MgCd3Ti4Bi4 (Amm2)

MgCd3Ti4Bi4 was modelled from MgHfBi (I4/mmm; itself a constructed crystal) by replacing 75% of the Mg by Cd in an ordered pattern, then replacing Hf by Ti.

How was it computed?
We optimised the atoms and lattice with plane-wave r2SCAN in VASP, keeping the symmetry. For comparison we relaxed it with PBEsol (VASP) and the machine-learned potential PET-OMat-S.

Computing times, on virtual CPUs of a shared Intel Xeon server
Method | k-points | One run
r2SCAN (VASP) | 5×5×5 | 2.9 min on 4 CPUs
PBEsol (VASP) | 5×5×5 | 3.2 min on 2 CPUs
r2SCAN-L (VASP) | 5×5×5 | 4.6 min on 8 CPUs
PET-OMat-S | n/a | under 1 s on 1 CPU
One run is the wall time to compute the 12-atom cell from scratch, at fixed geometry with those k-points, plus any analysis of its bands, orbitals and charges, which differs between methods.

In a related crystal, the density of states within 0.4 eV of E_F still moved on a denser k-mesh. The density of states is a broadened average over interpolated bands, and can be 20% or more from the value at the Fermi level itself.

What does the calculation predict?
Property | Method and value
Formation energy (eV/atom) | r2SCAN gives −0.180, PBEsol gives −0.158, PET-OMat-S gives −0.102
Volume per atom (Å³) | r2SCAN gives 22.88, PBEsol gives 22.20, PET-OMat-S gives 23.51
Bulk modulus (GPa) | PET-OMat-S gives 59
Density of states within 0.4 eV of E_F (states/eV per atom) | r2SCAN gives 0.56, PBEsol gives 0.65

It has no band gap in r2SCAN, and the states at the Fermi level are mainly Ti d.

What is known of its stability?
At 0 K, PET-OMat-S finds no imaginary vibration in a supercell of 48 atoms.

Where are the atoms?
The crystal is orthorhombic (Amm2). Its primitive cell in POSCAR format:
MgCd3Ti4Bi4
1.0
-4.3785 4.3785 0
-4.3796 -4.3796 0
2.1898 2.1898 7.1588
Cd Mg Ti Bi
3 1 4 4
Direct
0 0.1379 0.2757
0.5 0.642 0.2839
0 0.8639 0.7278
0.5 0.3506 0.7012
0.7487 0.2561 0.0009
0.2513 0.7448 0.0009
0.2513 0.2561 0.0009
0.7487 0.7448 0.0009
0 0.3546 0.7092
0.5 0.8567 0.7133
0.5 0.1444 0.2889
0 0.6482 0.2964